Relaxed structures from a DFT study of Cl substituting for Mo at the coincidence interface of tetragonal MoSi2(110) with Si-terminated 3C-SiC(111)

They can include metastable forms and reference structures, such as a clean host or a free molecule. Learned potentials proposed many of the starting structures, and made any amorphous part.

A slab (C36ClMo23Si84, net moment 8.6 μB), relaxed in r2SCAN with the first 30 atoms held:
144
Lattice="9.0347 0 0 4.4959 7.8367 0 0 0 34.61" pbc="T T F"
Si 11.976 5.209 14.015
Si 10.463 7.821 14.015
Si 9.02 0.008 14.079
Si 4.449 2.593 14.068
Si 10.499 2.619 14.06
Si 7.482 7.828 14.06
Si 7.46 2.6 14.18
Si 5.953 5.201 14.18
Si 8.967 5.21 14.155
C 2.943 1.721 14.632
C 11.991 6.961 14.568
C 5.921 1.676 14.744
C 4.386 4.327 14.744
C 7.457 4.336 14.736
C 10.523 4.35 14.737
C 8.995 6.988 14.737
C 9.022 1.736 14.808
C 5.981 6.987 14.808
Si 11.908 6.913 16.448
Si 2.877 1.683 16.521
Si 9.576 2.962 16.745
Si 7.32 6.857 16.745
Mo 5.128 0.347 16.794
Mo 0.604 0.366 16.828
Mo 2.838 4.3 16.794
Si 7.329 1.659 16.888
Si 5.136 2.991 16.867
Si 5.072 5.556 16.888
Si 9.637 5.598 16.912
Mo 7.377 4.289 16.978
Si 4.469 2.605 6.506
Si 7.476 2.604 6.509
Si 10.484 2.603 6.497
Si 5.964 5.213 6.509
Si 8.971 5.212 6.506
Si 11.987 5.213 6.515
Si 7.46 7.823 6.497
Si 10.472 7.829 6.515
Si 13.486 7.827 6.512
C 2.959 1.731 7.111
C 5.972 1.733 7.138
C 8.983 1.733 7.133
C 4.461 4.343 7.138
C 7.469 4.342 7.14
C 10.478 4.341 7.129
C 5.959 6.955 7.133
C 8.965 6.954 7.129
C 11.98 6.955 7.133
Si 2.959 1.73 9.01
Si 5.973 1.734 9.038
Si 8.983 1.734 9.032
Si 4.462 4.343 9.038
Si 7.467 4.341 9.039
Si 10.474 4.339 9.028
Si 5.959 6.954 9.032
Si 8.961 6.951 9.028
Si 11.979 6.955 9.033
C 4.46 0.86 9.647
C 2.951 3.466 9.647
C 10.469 6.08 9.649
C 1.459 0.862 9.651
C 7.482 0.861 9.663
C 5.968 3.473 9.685
C 8.97 3.472 9.678
C 4.455 6.086 9.664
C 7.46 6.078 9.678
Si 1.461 0.863 11.542
Si 4.463 0.858 11.535
Si 2.951 3.469 11.535
Si 10.466 6.078 11.539
Si 7.483 0.861 11.558
Si 5.969 3.474 11.591
Si 8.961 3.474 11.582
Si 4.456 6.087 11.558
Si 7.458 6.069 11.582
C 11.978 5.209 12.14
C 10.464 7.823 12.14
C 4.457 2.598 12.178
C 7.468 2.582 12.243
C 10.475 2.604 12.176
C 5.942 5.218 12.243
C 8.975 5.215 12.227
C 7.457 7.815 12.176
C 13.499 7.835 12.183
Si 1.71 1.007 18.996
Si 10.773 3.626 19.024
Si 8.493 7.566 19.026
Si 13.023 7.559 19.002
Si 6.227 0.986 19.061
Mo 3.976 2.319 19.077
Mo 8.501 2.323 19.104
Si 6.243 3.632 19.119
Si 3.939 4.935 19.062
Si 8.49 4.934 19.115
Mo 6.23 6.242 19.103
Mo 10.752 6.244 19.103
Mo 0.604 0.36 21.334
Mo 5.116 0.366 21.348
Si 2.861 1.674 21.306
Si 7.388 1.676 21.325
Si 5.088 2.964 21.315
Si 9.617 2.966 21.328
Mo 2.846 4.279 21.348
Si 5.113 5.597 21.323
Si 9.64 5.6 21.309
Si 7.347 6.891 21.325
Si 11.871 6.893 21.321
Mo 7.362 4.287 21.363
Si 1.71 1.012 23.572
Si 6.244 1.024 23.602
Mo 3.976 2.32 23.598
Mo 8.507 2.312 23.594
Si 6.245 3.625 23.588
Si 10.751 3.631 23.607
Si 3.966 4.927 23.584
Si 8.492 4.927 23.587
Mo 10.754 6.245 23.597
Mo 6.226 6.25 23.62
Si 8.496 7.552 23.587
Si 13.019 7.562 23.576
Si 2.875 1.69 25.816
Mo 7.37 4.274 25.808
Si 11.84 6.887 25.8
Mo 0.599 0.376 25.909
Mo 5.131 0.377 25.857
Si 7.411 1.701 25.937
Si 5.09 2.969 25.855
Si 9.584 2.959 25.933
Mo 2.829 4.276 25.859
Si 5.129 5.565 25.887
Si 9.636 5.602 25.858
Si 7.364 6.862 25.887
Si 12.993 7.323 27.939
Si 1.883 0.93 28.021
Mo 3.939 2.309 28.003
Si 6.297 3.548 28.034
Si 8.54 4.844 28.033
Mo 6.287 6.143 28.032
Mo 10.786 6.276 28.008
Si 6.195 1.036 28.132
Si 10.774 3.681 28.139
Si 8.567 7.531 28.137
Si 3.961 4.844 28.157
Cl 0.974 0.092 29.985

A slab (C36ClMo23Si84, net moment 8.6 μB), relaxed in r2SCAN with the first 30 atoms held:
144
Lattice="9.0347 0 0 4.4959 7.8367 0 0 0 34.61" pbc="T T F"
Si 11.976 5.209 14.015
Si 10.463 7.821 14.015
Si 9.02 0.008 14.079
Si 4.449 2.593 14.068
Si 10.499 2.619 14.06
Si 7.482 7.828 14.06
Si 7.46 2.6 14.18
Si 5.953 5.201 14.18
Si 8.967 5.21 14.155
C 2.943 1.721 14.632
C 11.991 6.961 14.568
C 5.921 1.676 14.744
C 4.386 4.327 14.744
C 7.457 4.336 14.736
C 10.523 4.35 14.737
C 8.995 6.988 14.737
C 9.022 1.736 14.808
C 5.981 6.987 14.808
Si 11.908 6.913 16.448
Si 2.877 1.683 16.521
Si 9.576 2.962 16.745
Si 7.32 6.857 16.745
Mo 5.128 0.347 16.794
Mo 0.604 0.366 16.828
Mo 2.838 4.3 16.794
Si 7.329 1.659 16.888
Si 5.136 2.991 16.867
Si 5.072 5.556 16.888
Si 9.637 5.598 16.912
Mo 7.377 4.289 16.978
Si 4.469 2.605 6.506
Si 7.476 2.604 6.509
Si 10.484 2.603 6.497
Si 5.964 5.213 6.509
Si 8.971 5.212 6.506
Si 11.987 5.213 6.515
Si 7.46 7.823 6.497
Si 10.472 7.828 6.515
Si 13.486 7.827 6.512
C 2.959 1.731 7.111
C 5.972 1.733 7.138
C 8.983 1.733 7.133
C 4.461 4.343 7.138
C 7.469 4.342 7.14
C 10.478 4.341 7.129
C 5.959 6.955 7.133
C 8.965 6.954 7.129
C 11.98 6.955 7.133
Si 2.959 1.73 9.01
Si 5.973 1.734 9.038
Si 8.983 1.734 9.032
Si 4.462 4.343 9.038
Si 7.467 4.341 9.04
Si 10.474 4.339 9.028
Si 5.959 6.954 9.032
Si 8.961 6.951 9.028
Si 11.979 6.955 9.033
C 4.46 0.86 9.647
C 2.951 3.466 9.647
C 10.469 6.08 9.649
C 1.459 0.862 9.651
C 7.482 0.861 9.663
C 5.968 3.473 9.685
C 8.97 3.472 9.678
C 4.455 6.086 9.664
C 7.46 6.078 9.678
Si 1.461 0.863 11.542
Si 4.463 0.858 11.535
Si 2.951 3.469 11.535
Si 10.466 6.078 11.539
Si 7.483 0.861 11.558
Si 5.969 3.474 11.591
Si 8.961 3.474 11.582
Si 4.456 6.087 11.558
Si 7.458 6.069 11.582
C 11.978 5.209 12.14
C 10.464 7.823 12.14
C 4.457 2.598 12.178
C 7.468 2.582 12.243
C 10.475 2.604 12.176
C 5.942 5.218 12.243
C 8.975 5.215 12.227
C 7.457 7.815 12.176
C 13.499 7.835 12.183
Si 1.71 1.007 18.996
Si 10.774 3.627 19.026
Si 8.492 7.565 19.024
Si 13.022 7.559 19.002
Si 6.226 0.985 19.062
Mo 3.976 2.319 19.077
Mo 8.5 2.322 19.103
Si 6.243 3.632 19.119
Si 3.939 4.936 19.061
Si 8.49 4.933 19.115
Mo 6.231 6.242 19.104
Mo 10.752 6.244 19.103
Mo 0.598 0.369 21.334
Mo 5.113 0.364 21.348
Si 2.861 1.673 21.306
Si 7.385 1.674 21.323
Si 5.088 2.963 21.315
Si 9.619 2.968 21.326
Mo 2.849 4.28 21.348
Si 5.116 5.599 21.325
Si 9.64 5.6 21.309
Si 7.344 6.89 21.328
Si 11.871 6.891 21.321
Mo 7.367 4.277 21.363
Si 1.714 1.005 23.573
Si 6.233 1.013 23.584
Mo 3.976 2.319 23.598
Mo 8.505 2.314 23.62
Si 6.238 3.638 23.588
Si 10.764 3.636 23.588
Si 3.98 4.932 23.602
Si 8.485 4.939 23.587
Mo 10.754 6.244 23.597
Mo 6.224 6.253 23.594
Si 8.485 7.543 23.606
Si 13.023 7.554 23.576
Si 2.882 1.677 25.816
Mo 7.36 4.29 25.808
Si 11.851 6.867 25.801
Mo 0.609 0.356 25.91
Mo 5.102 0.35 25.86
Si 7.365 1.704 25.887
Si 5.093 2.963 25.855
Si 9.601 2.998 25.887
Mo 2.866 4.288 25.857
Si 5.149 5.606 25.939
Si 9.639 5.595 25.858
Si 7.321 6.865 25.931
Si 12.803 7.652 27.942
Si 1.729 1.194 28.019
Mo 3.947 2.293 28.003
Mo 8.442 2.42 28.033
Si 6.196 3.721 28.033
Si 8.436 5.021 28.034
Mo 10.796 6.257 28.009
Si 10.78 3.708 28.137
Si 3.965 4.882 28.133
Si 8.539 7.538 28.14
Si 6.157 1.049 28.157
Cl 0.538 0.818 29.984
